Relaxed structures: P63/mmc ZrNi3(0001) on Pm-3m YMg(111)

1 cell of ZrNi3(0001) on 1 of YMg(111), with [2-1-10] along [10-1]; the film is strained by +2.5% and +2.5% in the plane and −2.1% along its normal. The learned potential PET-MAD placed the film on the substrate, for up to three pairs of terminations. DFT then relaxed up to 6 Å on each side of the interface, with the rest of the substrate held and the rest of the film rigid, and the same atoms of each slab alone.

The interface (6 Mg, 18 Ni, 6 Y and 6 Zr atoms), relaxed in r2SCAN+rVV10:
36
Lattice="5.3775 0 0 -2.6887 4.657 0 0 0 38.4" pbc="T T F"
Mg 0.002 3.099 7.286
Y 2.69 1.545 8.328
Mg 2.691 4.65 9.081
Y 0 3.101 10.329
Mg 2.692 1.552 11.505
Y 0 0 12.51
Mg 0 3.105 13.608
Y 2.698 1.547 14.911
Mg -2.676 4.649 15.628
Y 0.016 3.094 16.84
Mg 2.692 1.548 18.418
Y -2.685 4.652 18.762
Zr -0.001 3.1 20.726
Ni 1.457 0.835 20.817
Ni 3.92 0.837 20.814
Ni 2.69 2.971 20.817
Ni 2.686 0.094 22.871
Ni 1.426 2.276 22.867
Ni 3.946 2.277 22.871
Zr 2.685 4.654 22.892
Ni 1.449 0.836 24.956
Ni 3.92 0.837 24.956
Ni 2.685 2.976 24.956
Zr -0.002 3.101 24.985
Ni 2.685 0.133 27.044
Ni 1.457 2.259 27.045
Ni 3.912 2.258 27.045
Zr 2.684 4.654 27.059
Ni 1.444 0.835 29.139
Ni 3.924 0.834 29.139
Ni 2.685 2.983 29.141
Zr -0.003 3.103 29.117
Zr 2.686 4.656 31.136
Ni 2.684 0.013 31.162
Ni 1.352 2.32 31.164
Ni 4.017 2.316 31.163

The slab of Pm-3m YMg(111) alone (6 Mg and 6 Y atoms), relaxed in r2SCAN+rVV10:
12
Lattice="5.3775 0 0 -2.6887 4.657 0 0 0 25.6" pbc="T T F"
Mg 0.002 3.099 6.965
Y 2.69 1.545 8.007
Mg 2.691 4.65 8.76
Y 0 3.101 10.007
Mg 2.692 1.552 11.184
Y 0 0 12.189
Mg 0 3.105 13.287
Y 2.692 1.552 14.407
Mg -2.676 4.653 15.463
Y 0.011 3.104 16.622
Mg 2.698 1.554 17.676
Y -2.67 4.653 18.657

The strained slab of P63/mmc ZrNi3(0001) alone (18 Ni and 6 Zr atoms), relaxed in r2SCAN+rVV10:
24
Lattice="5.3775 0 0 -2.6887 4.657 0 0 0 24" pbc="T T F"
Ni 4.065 0.75 6.852
Ni 1.32 0.752 6.854
Zr 0.002 3.096 6.854
Ni 2.691 3.127 6.854
Ni 2.694 0.107 8.858
Ni 1.449 2.261 8.858
Ni 3.937 2.26 8.858
Zr 2.693 4.647 8.902
Zr 0.005 3.094 10.942
Ni 1.461 0.832 10.962
Ni 3.925 0.831 10.962
Ni 2.693 2.965 10.962
Ni 2.693 0.126 13.033
Ni 1.465 2.252 13.034
Ni 3.92 2.252 13.033
Zr 2.692 4.647 13.048
Ni 1.452 0.828 15.128
Ni 3.932 0.828 15.128
Ni 2.693 2.976 15.129
Zr 0.005 3.096 15.106
Zr -2.684 4.649 17.124
Ni 2.692 0.007 17.151
Ni 1.36 2.313 17.153
Ni 4.024 2.31 17.152

The interface (6 Mg, 18 Ni, 6 Y and 6 Zr atoms), relaxed in r2SCAN+rVV10:
36
Lattice="5.3775 0 0 -2.6887 4.657 0 0 0 38.4" pbc="T T F"
Y 2.685 4.651 7.277
Mg -0.001 3.101 8.25
Y 2.688 1.547 9.277
Mg 2.688 4.655 10.439
Y -0.004 3.103 11.528
Mg 2.689 1.552 12.605
Y 0 0 13.702
Mg 0.008 3.101 14.875
Y 2.703 1.546 15.779
Mg -2.682 4.656 17.06
Y 0.012 3.101 18.417
Mg 2.698 1.551 18.964
Zr -2.678 4.655 20.683
Ni -1.239 2.381 20.884
Ni 1.259 2.382 20.883
Ni 0.011 4.546 20.884
Ni 0.011 1.635 22.901
Ni -1.261 3.837 22.899
Ni 1.282 3.837 22.901
Zr 2.7 1.55 22.959
Ni -1.221 2.39 24.992
Ni 1.244 2.39 24.992
Ni 0.012 4.526 24.992
Zr -2.675 4.653 25.01
Zr 2.7 1.55 27.092
Ni 0.012 1.686 27.077
Ni -1.216 3.811 27.078
Ni 1.239 3.811 27.078
Ni -1.229 2.388 29.172
Ni 1.251 2.387 29.172
Ni 0.012 4.535 29.174
Zr -2.676 4.656 29.15
Ni 0.011 1.566 31.195
Zr 2.702 1.552 31.169
Ni -1.321 3.873 31.197
Ni 1.343 3.869 31.196

The slab of Pm-3m YMg(111) alone (6 Mg and 6 Y atoms), relaxed in r2SCAN+rVV10:
12
Lattice="5.3775 0 0 -2.6887 4.657 0 0 0 25.6" pbc="T T F"
Y 2.685 4.651 6.971
Mg -0.001 3.101 7.944
Y 2.688 1.547 8.97
Mg 2.688 4.655 10.133
Y -0.004 3.103 11.222
Mg 2.689 1.552 12.299
Y 0 0 13.396
Mg 0.003 3.108 14.413
Y 2.688 1.555 15.581
Mg 0.004 0.004 16.832
Y 0.002 3.109 17.59
Mg 2.692 1.558 18.629
